Relaxed structures from a DFT study of Ru at the coincidence interface of Cu(111) with Ta-terminated WC-type TaN(0001)

They can include metastable forms and reference structures, such as a clean host or a free molecule. Learned potentials proposed many of the starting structures, and made any amorphous part.

A slab (Cu84N27RuTa36), relaxed in r2SCAN with the first 30 atoms held:
148
Lattice="7.5849 4.3791 0 -7.5849 4.3791 0 0 0 36.35" pbc="T T F"
N 2.486 1.462 13.709
N -0.051 2.927 13.709
N 5.006 2.927 13.709
N -2.579 4.377 13.709
N 2.478 4.377 13.709
N 7.534 4.377 13.709
N -0.042 5.842 13.709
N 5.014 5.842 13.709
N 2.478 7.306 13.709
Ta -0.865 1.463 15.178
Ta -3.431 2.9 15.178
Ta 1.625 2.899 15.178
Ta -5.961 4.404 15.178
Ta -0.904 4.404 15.178
Ta 4.153 4.404 15.178
Ta -3.393 5.842 15.178
Ta 1.663 5.842 15.178
Ta -0.903 7.279 15.178
Cu -1.906 1.466 17.493
Cu 0.795 1.462 17.453
Cu -5.442 3.501 17.493
Cu -0.385 3.501 17.493
Cu 4.671 3.501 17.493
Cu -2.908 3.8 17.493
Cu 2.148 3.8 17.493
Cu -4.435 5.845 17.493
Cu -1.733 5.841 17.453
Cu 0.622 5.845 17.493
Cu 3.323 5.841 17.453
Cu -0.38 8.179 17.493
Ru 7.538 4.381 4.65
Ta -0.891 1.463 6.474
Ta -3.421 2.918 6.506
Ta 1.638 2.922 6.488
Ta -5.945 4.382 6.475
Ta -0.886 4.382 6.506
Ta 4.166 4.381 6.488
Ta -3.421 5.845 6.506
Ta 1.638 5.842 6.487
Ta -0.892 7.3 6.475
N 2.48 4.382 7.935
N 2.489 1.472 7.976
N -0.044 2.935 7.976
N 4.996 2.92 7.976
N -2.576 4.382 7.966
N 7.537 4.382 7.964
N -0.044 5.829 7.976
N 4.996 5.844 7.976
N 2.489 7.292 7.976
Ta -0.891 1.463 9.387
Ta -3.419 2.921 9.39
Ta 1.638 2.922 9.383
Ta -5.946 4.382 9.388
Ta -0.889 4.382 9.39
Ta 4.166 4.382 9.383
Ta -3.419 5.842 9.39
Ta 1.638 5.842 9.382
Ta -0.891 7.3 9.388
N 2.48 1.463 10.838
N -0.047 2.922 10.838
N 5.008 2.923 10.838
N -2.576 4.382 10.843
N 2.48 4.381 10.836
N 7.537 4.381 10.836
N -0.046 5.842 10.838
N 5.009 5.84 10.838
N 2.48 7.3 10.838
Ta -0.891 1.462 12.282
Ta -3.419 2.922 12.284
Ta 1.638 2.922 12.283
Ta -5.947 4.381 12.282
Ta -0.89 4.381 12.284
Ta 4.166 4.381 12.283
Ta -3.419 5.841 12.284
Ta 1.638 5.841 12.283
Ta -0.89 7.302 12.282
Cu -0.482 0.771 19.571
Cu -4.22 2.917 19.571
Cu -1.731 2.923 19.564
Cu 0.837 2.917 19.571
Cu 3.325 2.923 19.564
Cu -5.548 5.081 19.572
Cu -0.492 5.081 19.572
Cu 4.565 5.081 19.572
Cu -3.01 5.15 19.571
Cu 2.047 5.15 19.571
Cu -1.692 7.296 19.571
Cu 0.797 7.302 19.564
Cu -2.991 2.187 21.637
Cu -0.464 2.2 21.637
Cu 2.066 2.187 21.637
Cu -6.796 4.381 21.638
Cu -4.26 4.384 21.633
Cu -1.74 4.381 21.638
Cu 0.797 4.384 21.633
Cu 3.317 4.381 21.638
Cu 5.853 4.384 21.633
Cu -2.992 6.58 21.637
Cu -0.462 6.566 21.637
Cu 2.065 6.58 21.637
Cu -1.729 1.463 23.701
Cu 0.798 1.464 23.701
Cu -5.523 3.655 23.703
Cu -2.996 3.653 23.702
Cu -0.467 3.655 23.703
Cu 2.061 3.653 23.702
Cu 4.59 3.655 23.703
Cu -4.257 5.842 23.701
Cu -1.731 5.843 23.7
Cu 0.799 5.842 23.701
Cu 3.326 5.843 23.7
Cu -0.468 8.032 23.702
Cu -0.465 0.735 25.767
Cu -4.257 2.925 25.767
Cu -1.729 2.924 25.767
Cu 0.799 2.925 25.767
Cu 3.328 2.924 25.767
Cu -5.521 5.114 25.767
Cu -2.993 5.114 25.767
Cu -0.465 5.115 25.767
Cu 2.064 5.114 25.767
Cu 4.592 5.114 25.767
Cu -1.729 7.304 25.767
Cu 0.799 7.303 25.767
Cu -2.99 2.197 27.826
Cu -0.461 2.197 27.826
Cu 2.067 2.197 27.826
Cu -6.782 4.386 27.826
Cu -4.254 4.387 27.826
Cu -1.725 4.386 27.826
Cu 0.803 4.387 27.826
Cu 3.331 4.386 27.826
Cu 5.859 4.387 27.826
Cu -2.989 6.576 27.826
Cu -0.461 6.576 27.826
Cu 2.067 6.576 27.826
Cu -1.726 1.466 29.867
Cu 0.802 1.466 29.868
Cu -5.518 3.656 29.867
Cu -2.991 3.656 29.867
Cu -0.462 3.656 29.867
Cu 2.066 3.656 29.867
Cu 4.595 3.656 29.867
Cu -4.254 5.846 29.867
Cu -1.726 5.845 29.868
Cu 0.802 5.846 29.867
Cu 3.331 5.846 29.868
Cu -0.462 8.035 29.867

A slab (Cu84N27RuTa36), relaxed in r2SCAN with the first 30 atoms held:
148
Lattice="7.5849 4.3791 0 -7.5849 4.3791 0 0 0 36.35" pbc="T T F"
N 2.486 1.462 13.709
N -0.051 2.927 13.709
N 5.006 2.927 13.709
N -2.579 4.377 13.709
N 2.478 4.377 13.709
N 7.534 4.377 13.709
N -0.042 5.842 13.709
N 5.014 5.842 13.709
N 2.478 7.306 13.709
Ta -0.865 1.463 15.178
Ta -3.431 2.9 15.178
Ta 1.625 2.899 15.178
Ta -5.961 4.404 15.178
Ta -0.904 4.404 15.178
Ta 4.153 4.404 15.178
Ta -3.393 5.842 15.178
Ta 1.663 5.842 15.178
Ta -0.903 7.279 15.178
Cu -1.906 1.466 17.493
Cu 0.795 1.462 17.453
Cu -5.442 3.501 17.493
Cu -0.385 3.501 17.493
Cu 4.671 3.501 17.493
Cu -2.908 3.8 17.493
Cu 2.148 3.8 17.493
Cu -4.435 5.845 17.493
Cu -1.733 5.841 17.453
Cu 0.622 5.845 17.493
Cu 3.323 5.841 17.453
Cu -0.38 8.179 17.493
Ru -4.261 4.384 4.668
Ta -0.892 1.461 6.505
Ta -3.402 2.892 6.478
Ta 1.625 2.943 6.49
Ta -5.982 4.382 6.478
Ta -0.866 4.382 6.489
Ta 4.168 4.382 6.505
Ta 1.625 5.82 6.49
Ta -3.401 5.872 6.478
Ta -0.891 7.303 6.505
N 2.476 1.47 7.958
N -0.045 2.928 7.965
N 5.02 2.943 7.979
N -2.568 4.382 7.958
N 2.474 4.382 7.965
N 7.513 4.382 7.979
N -0.045 5.836 7.965
N 5.021 5.821 7.979
N 2.476 7.295 7.958
Ta -0.89 1.463 9.392
Ta -3.418 2.92 9.382
Ta 1.638 2.921 9.387
Ta -5.949 4.382 9.382
Ta -0.892 4.382 9.387
Ta 4.165 4.382 9.392
Ta -3.418 5.843 9.382
Ta 1.638 5.842 9.387
Ta -0.89 7.301 9.392
N 2.481 1.462 10.832
N -0.047 2.924 10.838
N 5.009 2.922 10.837
N -2.577 4.382 10.832
N 2.479 4.381 10.838
N 7.537 4.381 10.837
N -0.047 5.84 10.838
N 5.009 5.841 10.837
N 2.481 7.302 10.832
Ta -0.891 1.462 12.285
Ta -3.419 2.923 12.282
Ta 1.638 2.922 12.284
Ta -5.946 4.381 12.282
Ta -0.89 4.381 12.284
Ta 4.166 4.381 12.285
Ta -3.419 5.841 12.282
Ta 1.638 5.841 12.284
Ta -0.89 7.301 12.285
Cu -0.482 0.77 19.571
Cu -4.22 2.916 19.571
Cu -1.732 2.923 19.564
Cu 0.836 2.916 19.571
Cu 3.325 2.923 19.564
Cu -5.549 5.081 19.572
Cu -3.01 5.15 19.571
Cu -0.492 5.081 19.572
Cu 2.046 5.15 19.571
Cu 4.565 5.081 19.571
Cu -1.692 7.296 19.571
Cu 0.797 7.302 19.564
Cu -2.991 2.186 21.637
Cu -0.464 2.2 21.637
Cu 2.066 2.186 21.637
Cu -6.797 4.38 21.638
Cu -4.26 4.383 21.633
Cu -1.74 4.38 21.638
Cu 0.796 4.383 21.633
Cu 3.317 4.38 21.638
Cu 5.853 4.383 21.633
Cu -2.992 6.579 21.637
Cu -0.463 6.565 21.637
Cu 2.065 6.579 21.637
Cu -1.73 1.462 23.701
Cu 0.797 1.463 23.7
Cu -5.524 3.654 23.703
Cu -2.997 3.652 23.702
Cu -0.467 3.654 23.703
Cu 2.06 3.652 23.702
Cu 4.59 3.654 23.703
Cu -4.258 5.841 23.701
Cu -1.731 5.842 23.7
Cu 0.799 5.841 23.701
Cu 3.325 5.842 23.7
Cu -0.468 8.031 23.702
Cu -0.465 0.734 25.767
Cu -4.258 2.923 25.767
Cu -1.729 2.923 25.767
Cu 0.799 2.923 25.767
Cu 3.327 2.923 25.767
Cu -5.522 5.113 25.767
Cu -2.993 5.113 25.767
Cu -0.465 5.113 25.767
Cu 2.063 5.113 25.767
Cu 4.591 5.113 25.767
Cu -1.73 7.302 25.767
Cu 0.799 7.302 25.767
Cu -2.99 2.195 27.826
Cu -0.461 2.195 27.826
Cu 2.066 2.195 27.826
Cu -6.782 4.385 27.826
Cu -4.254 4.385 27.826
Cu -1.726 4.385 27.826
Cu 0.802 4.385 27.826
Cu 3.331 4.385 27.826
Cu 5.859 4.385 27.826
Cu -2.99 6.574 27.826
Cu -0.462 6.575 27.826
Cu 2.067 6.574 27.826
Cu -1.727 1.465 29.867
Cu 0.802 1.465 29.868
Cu -5.519 3.655 29.867
Cu -2.991 3.655 29.867
Cu -0.462 3.655 29.867
Cu 2.065 3.655 29.867
Cu 4.594 3.655 29.867
Cu -4.255 5.844 29.867
Cu -1.727 5.844 29.868
Cu 0.802 5.844 29.867
Cu 3.33 5.844 29.868
Cu -0.463 8.034 29.867

A slab (Cu83N27RuTa36), relaxed in r2SCAN with the first 30 atoms held:
147
Lattice="7.5849 4.3791 0 -7.5849 4.3791 0 0 0 36.35" pbc="T T F"
N 2.486 1.462 13.709
N -0.051 2.927 13.709
N 5.006 2.927 13.709
N -2.579 4.377 13.709
N 2.478 4.377 13.709
N 7.534 4.377 13.709
N -0.042 5.842 13.709
N 5.014 5.842 13.709
N 2.478 7.306 13.709
Ta -0.865 1.463 15.178
Ta -3.431 2.9 15.178
Ta 1.625 2.899 15.178
Ta -5.961 4.404 15.178
Ta -0.904 4.404 15.178
Ta 4.153 4.404 15.178
Ta -3.393 5.842 15.178
Ta 1.663 5.842 15.178
Ta -0.903 7.279 15.178
Cu -1.906 1.466 17.493
Cu 0.795 1.462 17.453
Cu -5.442 3.501 17.493
Cu -0.385 3.501 17.493
Cu 4.671 3.501 17.493
Cu -2.908 3.8 17.493
Cu 2.148 3.8 17.493
Cu -4.435 5.845 17.493
Cu -1.733 5.841 17.453
Cu 0.622 5.845 17.493
Cu 3.323 5.841 17.453
Cu -0.38 8.179 17.493
Ta -0.89 1.462 6.5
Ta -3.419 2.922 6.5
Ta 1.638 2.922 6.5
Ta -5.947 4.382 6.5
Ta -0.89 4.382 6.5
Ta 4.166 4.382 6.5
Ta -3.419 5.841 6.5
Ta 1.638 5.841 6.5
Ta -0.89 7.301 6.5
N 2.481 1.462 7.971
N -0.048 2.922 7.971
N 5.009 2.922 7.971
N -2.576 4.382 7.971
N 2.48 4.382 7.971
N 7.537 4.382 7.971
N -0.048 5.842 7.971
N 5.009 5.842 7.971
N 2.48 7.301 7.971
Ta -0.891 1.462 9.386
Ta -3.419 2.922 9.386
Ta 1.638 2.922 9.386
Ta -5.947 4.382 9.386
Ta -0.89 4.382 9.386
Ta 4.166 4.382 9.386
Ta -3.419 5.841 9.386
Ta 1.638 5.841 9.386
Ta -0.89 7.301 9.386
N 2.481 1.462 10.837
N -0.048 2.922 10.837
N 5.009 2.922 10.837
N -2.576 4.382 10.837
N 2.48 4.381 10.837
N 7.537 4.382 10.837
N -0.047 5.842 10.837
N 5.009 5.841 10.837
N 2.48 7.301 10.837
Ta -0.891 1.462 12.284
Ta -3.418 2.922 12.284
Ta 1.638 2.922 12.284
Ta -5.947 4.381 12.284
Ta -0.89 4.381 12.284
Ta 4.166 4.381 12.284
Ta -3.419 5.841 12.284
Ta 1.637 5.841 12.284
Ta -0.89 7.302 12.284
Cu -0.483 0.77 19.572
Cu -4.221 2.916 19.57
Cu -1.734 2.923 19.563
Cu 0.836 2.917 19.571
Cu 3.325 2.922 19.563
Cu -5.55 5.082 19.57
Cu -3.01 5.15 19.569
Cu -0.493 5.081 19.572
Cu 4.564 5.081 19.572
Cu 2.045 5.15 19.572
Cu -1.693 7.296 19.572
Cu 0.796 7.303 19.563
Cu -2.993 2.186 21.636
Cu -0.467 2.202 21.636
Cu 2.064 2.187 21.636
Cu -6.798 4.382 21.639
Cu -4.261 4.384 21.628
Cu -1.741 4.382 21.637
Cu 0.795 4.384 21.637
Cu 3.315 4.378 21.637
Cu 5.851 4.384 21.637
Cu -2.993 6.579 21.636
Cu -0.461 6.568 21.638
Cu 2.064 6.58 21.637
Cu -1.732 1.467 23.704
Cu 0.795 1.469 23.698
Cu -5.522 3.657 23.7
Cu -2.996 3.655 23.698
Cu -0.47 3.66 23.705
Cu 2.06 3.651 23.704
Cu 4.592 3.652 23.705
Cu -4.257 5.844 23.697
Cu -1.726 5.847 23.697
Cu 0.804 5.846 23.704
Cu 3.327 5.84 23.698
Cu -0.464 8.037 23.704
Cu -0.468 0.742 25.767
Cu -4.256 2.919 25.758
Cu -1.73 2.928 25.769
Cu 0.794 2.931 25.767
Cu 3.329 2.925 25.769
Cu -5.528 5.122 25.757
Cu -2.984 5.121 25.755
Cu -0.458 5.122 25.767
Cu 2.066 5.111 25.767
Cu 4.592 5.11 25.767
Cu -1.721 7.309 25.767
Cu 0.803 7.308 25.771
Cu -2.979 2.172 27.831
Cu -0.468 2.2 27.829
Cu 2.048 2.223 27.83
Cu -6.814 4.387 27.832
Cu -1.701 4.388 27.831
Cu 0.799 4.388 27.826
Cu 3.328 4.382 27.829
Cu 5.857 4.386 27.826
Cu -2.978 6.6 27.831
Cu -0.461 6.579 27.83
Cu 2.05 6.551 27.832
Ru -4.258 4.387 27.873
Cu -1.715 1.461 29.878
Cu 0.793 1.47 29.872
Cu -5.55 3.64 29.908
Cu -2.968 3.64 29.906
Cu -0.453 3.647 29.879
Cu 2.064 3.672 29.878
Cu 4.589 3.672 29.879
Cu -1.724 5.849 29.873
Cu 0.784 5.841 29.882
Cu 3.327 5.839 29.873
Cu -4.259 5.878 29.906
Cu -0.478 8.025 29.881

A slab (Cu83N27RuTa36), relaxed in r2SCAN with the first 30 atoms held:
147
Lattice="7.5849 4.3791 0 -7.5849 4.3791 0 0 0 36.35" pbc="T T F"
N 2.486 1.462 13.709
N -0.051 2.927 13.709
N 5.006 2.927 13.709
N -2.579 4.377 13.709
N 2.478 4.377 13.709
N 7.534 4.377 13.709
N -0.042 5.842 13.709
N 5.014 5.842 13.709
N 2.478 7.306 13.709
Ta -0.865 1.463 15.178
Ta -3.431 2.9 15.178
Ta 1.625 2.899 15.178
Ta -5.961 4.404 15.178
Ta -0.904 4.404 15.178
Ta 4.153 4.404 15.178
Ta -3.393 5.842 15.178
Ta 1.663 5.842 15.178
Ta -0.903 7.279 15.178
Cu -1.906 1.466 17.493
Cu 0.795 1.462 17.453
Cu -5.442 3.501 17.493
Cu -0.385 3.501 17.493
Cu 4.671 3.501 17.493
Cu -2.908 3.8 17.493
Cu 2.148 3.8 17.493
Cu -4.435 5.845 17.493
Cu -1.733 5.841 17.453
Cu 0.622 5.845 17.493
Cu 3.323 5.841 17.453
Cu -0.38 8.179 17.493
Ru 2.481 4.382 4.65
Ta -0.893 1.466 6.506
Ta -3.419 2.922 6.488
Ta 1.637 2.92 6.475
Ta -5.943 4.382 6.506
Ta -0.891 4.382 6.487
Ta 4.168 4.382 6.475
Ta -3.419 5.842 6.487
Ta 1.637 5.843 6.474
Ta -0.893 7.298 6.506
N -2.576 4.382 7.935
N 2.485 1.45 7.976
N -0.061 2.92 7.976
N 5.017 2.913 7.976
N 2.48 4.382 7.964
N 7.537 4.382 7.966
N -0.061 5.844 7.976
N 5.017 5.852 7.976
N 2.485 7.314 7.976
Ta -0.891 1.463 9.39
Ta -3.419 2.922 9.383
Ta 1.637 2.921 9.388
Ta -5.946 4.382 9.39
Ta -0.89 4.382 9.382
Ta 4.167 4.382 9.388
Ta -3.419 5.842 9.383
Ta 1.637 5.842 9.387
Ta -0.891 7.3 9.39
N 2.482 1.463 10.838
N -0.048 2.924 10.838
N 5.008 2.921 10.838
N -2.576 4.382 10.836
N 2.48 4.382 10.836
N 7.537 4.381 10.843
N -0.048 5.84 10.838
N 5.008 5.843 10.838
N 2.482 7.301 10.838
Ta -0.891 1.462 12.284
Ta -3.418 2.923 12.283
Ta 1.638 2.922 12.282
Ta -5.947 4.381 12.284
Ta -0.89 4.381 12.283
Ta 4.166 4.381 12.282
Ta -3.419 5.841 12.283
Ta 1.638 5.841 12.282
Ta -0.89 7.301 12.284
Cu -0.483 0.77 19.571
Cu -4.221 2.917 19.57
Cu -1.733 2.923 19.563
Cu 0.836 2.916 19.572
Cu 3.324 2.923 19.564
Cu -5.549 5.081 19.572
Cu -3.01 5.15 19.57
Cu -0.492 5.081 19.572
Cu 2.045 5.15 19.572
Cu 4.564 5.081 19.573
Cu -1.693 7.295 19.57
Cu 0.796 7.303 19.563
Cu -2.993 2.187 21.637
Cu -0.465 2.2 21.637
Cu 2.065 2.188 21.64
Cu -6.798 4.382 21.637
Cu -4.26 4.385 21.633
Cu -1.74 4.38 21.637
Cu 0.797 4.383 21.636
Cu 3.315 4.38 21.64
Cu 5.852 4.382 21.632
Cu -2.992 6.579 21.637
Cu -0.462 6.566 21.637
Cu 2.064 6.58 21.638
Cu -1.733 1.461 23.698
Cu 0.795 1.465 23.702
Cu -5.524 3.658 23.699
Cu -2.997 3.652 23.7
Cu -0.467 3.653 23.704
Cu 2.059 3.652 23.71
Cu 4.588 3.653 23.704
Cu -4.257 5.844 23.704
Cu -1.729 5.841 23.697
Cu 0.8 5.842 23.704
Cu 3.323 5.842 23.702
Cu -0.469 8.032 23.7
Cu -0.469 0.736 25.762
Cu -4.261 2.928 25.762
Cu -1.73 2.921 25.762
Cu 0.801 2.926 25.777
Cu 3.326 2.926 25.776
Cu -5.522 5.123 25.766
Cu -2.99 5.116 25.762
Cu -0.458 5.111 25.766
Cu 2.063 5.112 25.777
Cu 4.585 5.111 25.767
Cu -1.728 7.3 25.763
Cu 0.802 7.306 25.762
Cu -2.993 2.193 27.813
Cu -0.454 2.2 27.823
Cu -6.782 4.387 27.812
Cu -4.259 4.388 27.812
Cu -1.725 4.386 27.812
Cu 5.854 4.387 27.812
Cu -3 6.579 27.823
Cu -0.463 6.572 27.813
Cu 2.065 6.565 27.823
Cu 2.065 2.22 27.862
Cu 0.821 4.374 27.862
Cu 3.309 4.374 27.861
Cu 0.787 1.445 29.834
Cu -0.489 3.654 29.833
Cu 4.616 3.653 29.833
Cu -4.243 5.825 29.835
Cu 0.789 5.867 29.834
Cu 3.338 5.866 29.834
Cu -1.731 1.464 29.861
Cu -5.521 3.659 29.861
Cu -2.994 3.655 29.867
Cu -1.726 5.843 29.862
Cu -0.465 8.035 29.867

A slab (Cu83N27RuTa36, net moment 1 μB), relaxed in r2SCAN with the first 30 atoms held:
147
Lattice="7.5849 4.3791 0 -7.5849 4.3791 0 0 0 36.35" pbc="T T F"
N 2.486 1.462 13.709
N -0.051 2.927 13.709
N 5.006 2.927 13.709
N -2.579 4.377 13.709
N 2.478 4.377 13.709
N 7.534 4.377 13.709
N -0.042 5.842 13.709
N 5.014 5.842 13.709
N 2.478 7.306 13.709
Ta -0.865 1.463 15.178
Ta -3.431 2.9 15.178
Ta 1.625 2.899 15.178
Ta -5.961 4.404 15.178
Ta -0.904 4.404 15.178
Ta 4.153 4.404 15.178
Ta -3.393 5.842 15.178
Ta 1.663 5.842 15.178
Ta -0.903 7.279 15.178
Cu -1.906 1.466 17.493
Cu 0.795 1.462 17.453
Cu -5.442 3.501 17.493
Cu -0.385 3.501 17.493
Cu 4.671 3.501 17.493
Cu -2.908 3.8 17.493
Cu 2.148 3.8 17.493
Cu -4.435 5.845 17.493
Cu -1.733 5.841 17.453
Cu 0.622 5.845 17.493
Cu 3.323 5.841 17.453
Cu -0.38 8.179 17.493
Ta -0.89 1.462 6.5
Ta -3.419 2.922 6.5
Ta 1.638 2.922 6.5
Ta -5.947 4.382 6.5
Ta -0.89 4.382 6.5
Ta 4.166 4.382 6.5
Ta -3.419 5.841 6.5
Ta 1.638 5.841 6.5
Ta -0.89 7.301 6.5
N 2.481 1.462 7.971
N -0.048 2.922 7.971
N 5.009 2.922 7.971
N -2.576 4.382 7.971
N 2.481 4.382 7.971
N 7.537 4.382 7.971
N -0.048 5.841 7.971
N 5.009 5.842 7.971
N 2.48 7.301 7.971
Ta -0.891 1.462 9.386
Ta -3.419 2.922 9.386
Ta 1.638 2.922 9.386
Ta -5.947 4.382 9.386
Ta -0.89 4.382 9.386
Ta 4.166 4.382 9.386
Ta -3.419 5.841 9.386
Ta 1.638 5.841 9.386
Ta -0.89 7.301 9.386
N 2.481 1.462 10.837
N -0.048 2.922 10.837
N 5.009 2.922 10.837
N -2.576 4.382 10.837
N 2.48 4.381 10.837
N 7.537 4.381 10.837
N -0.047 5.841 10.837
N 5.009 5.841 10.837
N 2.481 7.301 10.837
Ta -0.891 1.462 12.284
Ta -3.418 2.922 12.284
Ta 1.638 2.922 12.284
Ta -5.947 4.381 12.284
Ta -0.89 4.381 12.284
Ta 4.166 4.381 12.284
Ta -3.419 5.841 12.284
Ta 1.638 5.841 12.284
Ta -0.89 7.301 12.284
Cu -0.484 0.77 19.571
Cu -4.222 2.916 19.571
Cu -1.733 2.922 19.564
Cu 0.835 2.916 19.57
Cu 3.322 2.923 19.563
Cu -5.55 5.081 19.571
Cu -3.011 5.149 19.571
Cu -0.494 5.081 19.572
Cu 2.045 5.148 19.57
Cu 4.563 5.08 19.571
Cu -1.694 7.294 19.572
Cu 0.796 7.302 19.564
Cu -2.992 2.186 21.639
Cu -0.465 2.2 21.638
Cu 2.064 2.186 21.637
Cu -6.798 4.38 21.639
Cu -4.262 4.382 21.634
Cu -1.742 4.38 21.639
Cu 0.794 4.383 21.633
Cu 3.316 4.381 21.637
Cu 5.852 4.383 21.635
Cu -2.995 6.58 21.637
Cu -0.464 6.566 21.639
Cu 2.063 6.577 21.637
Cu -1.727 1.465 23.702
Cu 0.797 1.461 23.7
Cu -5.524 3.651 23.702
Cu -2.998 3.652 23.707
Cu -0.47 3.656 23.702
Cu 2.059 3.652 23.696
Cu 4.59 3.656 23.702
Cu -4.259 5.84 23.701
Cu -1.735 5.844 23.7
Cu 0.796 5.843 23.701
Cu 3.326 5.843 23.7
Cu -0.469 8.031 23.707
Cu -0.461 0.738 25.773
Cu -4.256 2.921 25.774
Cu -1.725 2.927 25.773
Cu 0.797 2.924 25.756
Cu 3.33 2.924 25.756
Cu -5.521 5.11 25.767
Cu -2.996 5.117 25.774
Cu -0.469 5.119 25.766
Cu 2.064 5.117 25.756
Cu 4.596 5.118 25.767
Cu -1.732 7.307 25.774
Cu 0.8 7.301 25.773
Cu -2.989 2.196 27.834
Cu -0.459 2.198 27.837
Cu 2.062 2.186 27.807
Cu -6.785 4.38 27.834
Cu -4.259 4.381 27.832
Cu -1.732 4.388 27.833
Cu 0.791 4.39 27.805
Cu 3.335 4.389 27.807
Cu 5.858 4.389 27.833
Cu -3 6.578 27.837
Cu -0.47 6.575 27.833
Cu 2.063 6.567 27.837
Cu 0.793 1.444 29.899
Cu -1.725 1.468 29.882
Cu -5.523 3.647 29.881
Cu -2.995 3.653 29.873
Cu -0.486 3.659 29.897
Ru 2.062 3.653 29.864
Cu 4.609 3.66 29.898
Cu -4.254 5.823 29.898
Cu -1.736 5.846 29.882
Cu 0.783 5.857 29.897
Cu 3.341 5.857 29.899
Cu -0.467 8.033 29.873

A slab (Cu84N27Ta36), relaxed in r2SCAN with the first 30 atoms held:
147
Lattice="7.5849 4.3791 0 -7.5849 4.3791 0 0 0 36.35" pbc="T T F"
N 2.486 1.462 13.709
N -0.051 2.927 13.709
N 5.006 2.927 13.709
N -2.579 4.377 13.709
N 2.478 4.377 13.709
N 7.534 4.377 13.709
N -0.042 5.842 13.709
N 5.014 5.842 13.709
N 2.478 7.306 13.709
Ta -0.865 1.463 15.178
Ta -3.431 2.9 15.178
Ta 1.625 2.899 15.178
Ta -5.961 4.404 15.178
Ta -0.904 4.404 15.178
Ta 4.153 4.404 15.178
Ta -3.393 5.842 15.178
Ta 1.663 5.842 15.178
Ta -0.903 7.279 15.178
Cu -1.906 1.466 17.493
Cu 0.795 1.462 17.453
Cu -5.442 3.501 17.493
Cu -0.385 3.501 17.493
Cu 4.671 3.501 17.493
Cu -2.908 3.8 17.493
Cu 2.148 3.8 17.493
Cu -4.435 5.845 17.493
Cu -1.733 5.841 17.453
Cu 0.622 5.845 17.493
Cu 3.323 5.841 17.453
Cu -0.38 8.179 17.493
Ta -0.891 1.462 6.5
Ta -3.419 2.922 6.5
Ta 1.638 2.922 6.5
Ta -5.947 4.382 6.5
Ta -0.891 4.382 6.5
Ta 4.166 4.382 6.5
Ta -3.419 5.841 6.5
Ta 1.638 5.842 6.5
Ta -0.891 7.301 6.5
N 2.48 1.462 7.971
N -0.048 2.922 7.971
N 5.009 2.922 7.971
N -2.576 4.382 7.971
N 2.48 4.382 7.971
N 7.537 4.382 7.971
N -0.048 5.842 7.971
N 5.009 5.841 7.971
N 2.48 7.301 7.971
Ta -0.891 1.462 9.386
Ta -3.419 2.922 9.386
Ta 1.638 2.922 9.386
Ta -5.947 4.382 9.386
Ta -0.891 4.382 9.386
Ta 4.166 4.382 9.386
Ta -3.419 5.841 9.386
Ta 1.638 5.841 9.386
Ta -0.89 7.301 9.386
N 2.481 1.462 10.837
N -0.048 2.922 10.837
N 5.009 2.922 10.837
N -2.576 4.382 10.837
N 2.48 4.381 10.837
N 7.537 4.382 10.837
N -0.047 5.842 10.837
N 5.009 5.841 10.837
N 2.48 7.301 10.837
Ta -0.891 1.462 12.284
Ta -3.419 2.922 12.284
Ta 1.638 2.922 12.284
Ta -5.947 4.381 12.284
Ta -0.89 4.381 12.284
Ta 4.166 4.381 12.284
Ta -3.419 5.841 12.284
Ta 1.638 5.841 12.284
Ta -0.89 7.301 12.284
Cu -0.48 0.762 19.572
Cu -4.218 2.908 19.57
Cu -1.729 2.915 19.563
Cu 0.839 2.908 19.57
Cu 3.327 2.915 19.563
Cu -5.546 5.072 19.571
Cu -3.008 5.141 19.571
Cu -0.49 5.072 19.571
Cu 2.049 5.141 19.572
Cu 4.567 5.072 19.571
Cu -1.69 7.287 19.57
Cu 0.799 7.294 19.563
Cu -2.987 2.171 21.637
Cu -0.46 2.185 21.637
Cu 2.07 2.171 21.637
Cu -6.792 4.365 21.637
Cu -4.256 4.368 21.633
Cu -1.736 4.365 21.637
Cu 0.8 4.368 21.633
Cu 3.321 4.365 21.637
Cu 5.857 4.368 21.633
Cu -2.988 6.564 21.637
Cu -0.459 6.55 21.637
Cu 2.068 6.564 21.637
Cu -1.724 1.441 23.701
Cu 0.803 1.442 23.7
Cu -5.518 3.633 23.702
Cu -2.991 3.631 23.702
Cu -0.461 3.633 23.702
Cu 2.066 3.631 23.702
Cu 4.595 3.633 23.702
Cu -4.252 5.821 23.701
Cu -1.725 5.821 23.7
Cu 0.804 5.821 23.701
Cu 3.331 5.821 23.7
Cu -0.463 8.01 23.702
Cu -0.458 0.708 25.766
Cu -4.251 2.898 25.767
Cu -1.722 2.897 25.766
Cu 0.806 2.898 25.767
Cu 3.334 2.897 25.766
Cu -5.515 5.088 25.767
Cu -2.986 5.087 25.766
Cu -0.458 5.088 25.767
Cu 2.07 5.087 25.766
Cu 4.598 5.088 25.767
Cu -1.722 7.277 25.767
Cu 0.806 7.277 25.766
Cu -2.982 2.166 27.826
Cu -0.453 2.166 27.826
Cu 2.074 2.166 27.826
Cu -6.774 4.355 27.826
Cu -4.246 4.356 27.825
Cu -1.718 4.355 27.826
Cu 0.81 4.356 27.825
Cu 3.339 4.355 27.826
Cu 5.867 4.356 27.825
Cu -2.982 6.545 27.826
Cu -0.454 6.545 27.826
Cu 2.075 6.545 27.826
Cu -1.718 1.434 29.867
Cu 0.81 1.433 29.868
Cu -5.51 3.623 29.867
Cu -2.983 3.623 29.867
Cu -0.454 3.623 29.867
Cu 2.074 3.623 29.867
Cu 4.603 3.623 29.867
Cu -4.246 5.813 29.867
Cu -1.718 5.813 29.868
Cu 0.81 5.813 29.867
Cu 3.339 5.813 29.868
Cu -0.454 8.002 29.867
